Relaxed structures: P63/mmc TaS2(0001) on R-3m NaHF2(01-12)

11 cells of TaS2(0001) on 6 of NaHF2(01-12), with [5-4-10] along [4-1-3-1]; the film is strained by +0.2% and −5.0% in the plane and +2.1% along its normal. The learned potential PET-MAD placed the film on the substrate, for up to three pairs of terminations. DFT then relaxed up to 6 Å on each side of the interface, with the rest of the substrate held and the rest of the film rigid, and the same atoms of each slab alone.

The interface (84 F, 42 H, 42 Na, 44 S and 22 Ta atoms), relaxed in r2SCAN+rVV10:
234
Lattice="6.7182 4.9676 0 -6.7182 9.9352 0 0 0 43.2" pbc="T T F"
F 1.678 1.583 7.164
F -1.681 6.551 7.164
F 1.678 6.551 7.164
F 5.038 6.551 7.164
F -1.681 11.518 7.164
F 1.678 11.518 7.164
H -1.681 5.526 7.521
H 1.678 5.526 7.521
H 5.037 5.526 7.521
H -5.04 10.493 7.521
H -1.681 10.493 7.521
H 1.678 10.493 7.521
Na -0.001 2.957 7.602
Na 3.358 2.957 7.602
Na -3.361 7.924 7.602
Na -0.001 7.924 7.602
Na 3.358 7.924 7.602
Na -0.001 12.892 7.602
F -1.68 4.415 7.936
F 1.679 4.415 7.936
F 5.038 4.415 7.936
F -5.039 9.383 7.936
F -1.68 9.383 7.936
F 1.679 9.383 7.936
F -0.001 2.78 9.847
F 3.358 2.78 9.847
F -3.36 7.748 9.847
F -0.001 7.748 9.847
F 3.358 7.748 9.847
F -0.001 12.715 9.847
Na -1.682 4.23 10.242
Na 1.677 4.23 10.242
Na 5.036 4.23 10.242
Na -5.041 9.197 10.242
Na -1.682 9.197 10.242
Na 1.677 9.197 10.242
H -0.001 1.742 10.287
H -3.36 6.709 10.287
H -0.001 6.709 10.287
H 3.358 6.709 10.287
H -3.36 11.677 10.287
H -0.001 11.677 10.287
F -0.002 0.694 10.717
F -3.361 5.662 10.717
F -0.002 5.662 10.717
F 3.358 5.662 10.717
F -3.361 10.629 10.717
F -0.002 10.629 10.717
F -1.68 3.954 12.526
F 1.679 3.954 12.526
F 5.039 3.954 12.526
F -5.039 8.922 12.526
F -1.68 8.922 12.526
F 1.679 8.922 12.526
Na 0 0.425 12.969
H -1.68 2.908 12.969
H 1.68 2.909 12.969
Na -3.359 5.392 12.969
Na 0 5.392 12.969
Na 3.359 5.392 12.969
H -5.039 7.876 12.969
H -1.68 7.876 12.969
H 1.68 7.876 12.969
Na -3.359 10.36 12.969
Na 0 10.36 12.969
H -1.68 12.844 12.969
F 1.68 1.863 13.413
F -1.68 6.83 13.413
F 1.68 6.83 13.413
F 5.039 6.83 13.413
F -1.68 11.798 13.413
F 1.68 11.798 13.413
F 0 0.122 15.204
F -3.359 5.09 15.204
F 0 5.09 15.204
F 3.359 5.09 15.204
F -3.359 10.058 15.204
F 0 10.058 15.204
Na 1.68 1.56 15.648
H 0 4.044 15.648
H 3.359 4.044 15.648
Na -1.68 6.528 15.648
Na 1.68 6.528 15.648
Na 5.039 6.528 15.648
H -3.359 9.012 15.648
H 0 9.012 15.648
H 3.359 9.012 15.648
Na -1.68 11.496 15.648
Na 1.68 11.496 15.648
H 0 13.979 15.648
F 0 2.998 16.091
F 3.359 2.998 16.091
F -3.359 7.966 16.091
F 0 7.966 16.091
F 3.359 7.966 16.091
F 0 12.934 16.091
F 1.68 1.258 17.882
F -1.68 6.226 17.882
F 1.68 6.226 17.882
F 5.039 6.226 17.882
F -1.68 11.193 17.882
F 1.68 11.193 17.882
Na 0 2.696 18.326
Na 3.359 2.696 18.326
H -1.68 5.18 18.326
H 1.68 5.18 18.326
H 5.039 5.18 18.326
Na -3.359 7.664 18.326
Na 0 7.664 18.326
Na 3.359 7.664 18.326
H -5.039 10.147 18.326
H -1.68 10.148 18.326
H 1.68 10.148 18.326
Na 0 12.631 18.326
F -1.68 4.134 18.769
F 1.68 4.134 18.769
F 5.039 4.134 18.769
F -5.039 9.102 18.769
F -1.68 9.102 18.769
F 1.68 9.102 18.769
F 0.006 2.417 20.578
F -3.367 7.383 20.582
F 0.002 7.389 20.578
F 3.37 7.385 20.573
F -3.367 12.356 20.585
F -0.013 12.35 20.585
H 0.002 1.37 21.006
Na -1.672 3.842 21.041
Na 1.673 3.863 21.033
Na 5.03 3.854 21.037
H -3.356 6.336 21.005
H -0.007 6.345 21.006
H 3.362 6.339 21.008
Na -5.053 8.808 21.044
Na -1.685 8.818 21.031
Na 1.695 8.813 21.026
H -3.372 11.303 20.997
H -0.002 11.294 20.996
F -0.007 0.324 21.442
F -3.342 5.287 21.437
F -0.014 5.299 21.448
F -3.377 10.247 21.413
F 0.012 10.24 21.409
F 3.354 5.298 21.451
F -1.673 3.639 23.348
F 1.654 3.681 23.314
F -1.688 8.595 23.325
F 1.711 8.592 23.315
F -1.691 13.613 23.334
F -5.057 8.615 23.367
Na -3.368 10.046 23.649
Na 0.018 10.004 23.643
H -1.668 12.469 23.625
Na -0.013 0.133 23.682
H 1.666 2.561 23.679
Na -3.344 5.073 23.671
Na -0.021 5.098 23.687
Na 3.341 5.083 23.692
H -5.044 7.481 23.71
H 1.687 7.489 23.73
H -1.689 2.527 23.757
H -1.695 7.495 23.758
F -1.653 11.41 23.87
F 1.677 1.522 24.001
F 1.685 11.402 24.005
F -1.696 6.475 24.142
F 1.66 6.465 24.101
F 5.014 6.469 24.116
S -0.558 2.863 26.815
S 5.539 4.699 26.837
S -3.031 5.143 26.838
S 0.025 5.997 26.846
S 3.11 6.935 26.807
S 0.64 9.231 26.826
S 1.252 12.376 26.833
S 2.49 3.766 26.873
S -2.396 8.282 26.853
S -4.847 10.528 26.879
S -1.823 11.431 26.881
Ta 1.242 2.383 28.422
Ta 4.384 3.32 28.438
Ta -1.233 4.599 28.41
Ta 1.879 5.635 28.414
Ta 4.902 6.497 28.421
Ta -3.659 6.926 28.417
Ta -0.498 7.812 28.405
Ta 2.462 8.675 28.406
Ta 0.017 11.062 28.435
Ta -6.11 9.121 28.456
Ta -3.05 10.044 28.456
S -0.565 2.877 30.011
S 2.477 3.779 29.959
S 5.526 4.718 30.026
S -3.027 5.138 29.973
S 0.021 6.004 29.973
S 3.098 6.944 30.021
S -2.376 8.26 29.988
S 0.649 9.216 29.984
S -4.852 10.555 30.014
S -1.81 11.437 30.017
S 1.271 12.359 30.043
S 0.07 1.158 32.977
S 0.681 4.319 32.977
S 3.734 5.222 32.977
S -1.762 6.577 32.977
S 1.291 7.48 32.977
S 4.345 8.383 32.977
S -4.205 8.835 32.977
S -1.152 9.738 32.977
S 1.902 10.641 32.977
S -3.595 11.996 32.977
S -0.541 12.899 32.977
Ta 1.303 2.531 34.55
Ta 4.357 3.435 34.55
Ta -1.14 4.789 34.55
Ta 1.914 5.693 34.55
Ta 4.968 6.596 34.55
Ta -3.583 7.047 34.55
Ta -0.529 7.951 34.55
Ta 2.525 8.854 34.55
Ta -6.026 9.305 34.55
Ta -2.972 10.209 34.55
Ta 0.082 11.112 34.55
S 0.071 1.157 36.134
S 0.682 4.318 36.134
S 3.736 5.222 36.134
S -1.761 6.576 36.134
S 1.293 7.48 36.134
S 4.347 8.383 36.134
S -4.204 8.834 36.134
S -1.15 9.738 36.134
S 1.904 10.641 36.134
S -3.593 11.996 36.134
S -0.539 12.899 36.134

The strained slab of P63/mmc TaS2(0001) alone (44 S and 22 Ta atoms), relaxed in r2SCAN+rVV10:
66
Lattice="6.7182 4.9676 0 -6.7182 9.9352 0 0 0 22.4" pbc="T T F"
S -0.576 2.865 6.56
S 2.478 3.769 6.56
S 5.531 4.672 6.56
S -3.019 5.123 6.559
S 0.035 6.027 6.56
S 3.088 6.93 6.56
S -2.409 8.284 6.56
S 0.646 9.187 6.56
S -4.851 10.542 6.56
S -1.797 11.446 6.56
S 1.256 12.349 6.56
Ta 1.252 2.39 8.141
Ta 4.306 3.294 8.141
Ta -1.19 4.649 8.141
Ta 1.863 5.551 8.141
Ta 4.917 6.455 8.141
Ta -3.634 6.906 8.141
Ta -0.58 7.81 8.141
Ta 2.474 8.713 8.141
Ta -6.077 9.165 8.141
Ta -3.022 10.068 8.141
Ta 0.031 10.97 8.141
S -0.576 2.866 9.714
S 2.477 3.769 9.714
S 5.531 4.673 9.714
S -3.019 5.124 9.714
S 0.034 6.027 9.714
S 3.088 6.931 9.714
S -2.409 8.285 9.714
S 0.645 9.188 9.714
S -4.851 10.543 9.714
S -1.798 11.447 9.714
S 1.256 12.35 9.713
S 0.051 1.065 12.688
S 0.662 4.226 12.688
S 3.716 5.129 12.688
S -1.781 6.484 12.688
S 1.273 7.387 12.688
S 4.326 8.29 12.688
S -4.224 8.742 12.688
S -1.17 9.645 12.688
S 1.883 10.548 12.688
S -3.613 11.903 12.688
S -0.56 12.806 12.688
Ta 1.285 2.438 14.261
Ta 4.338 3.342 14.261
Ta -1.158 4.697 14.261
Ta 1.895 5.6 14.261
Ta 4.949 6.503 14.261
Ta -3.601 6.954 14.261
Ta -0.548 7.858 14.261
Ta 2.506 8.761 14.261
Ta -6.044 9.212 14.261
Ta -2.991 10.116 14.261
Ta 0.063 11.019 14.261
S 0.053 1.064 15.845
S 0.663 4.225 15.845
S 3.717 5.129 15.845
S -1.78 6.483 15.845
S 1.274 7.387 15.845
S 4.328 8.29 15.845
S -4.223 8.741 15.845
S -1.169 9.645 15.845
S 1.885 10.548 15.845
S -3.612 11.903 15.845
S -0.558 12.806 15.845
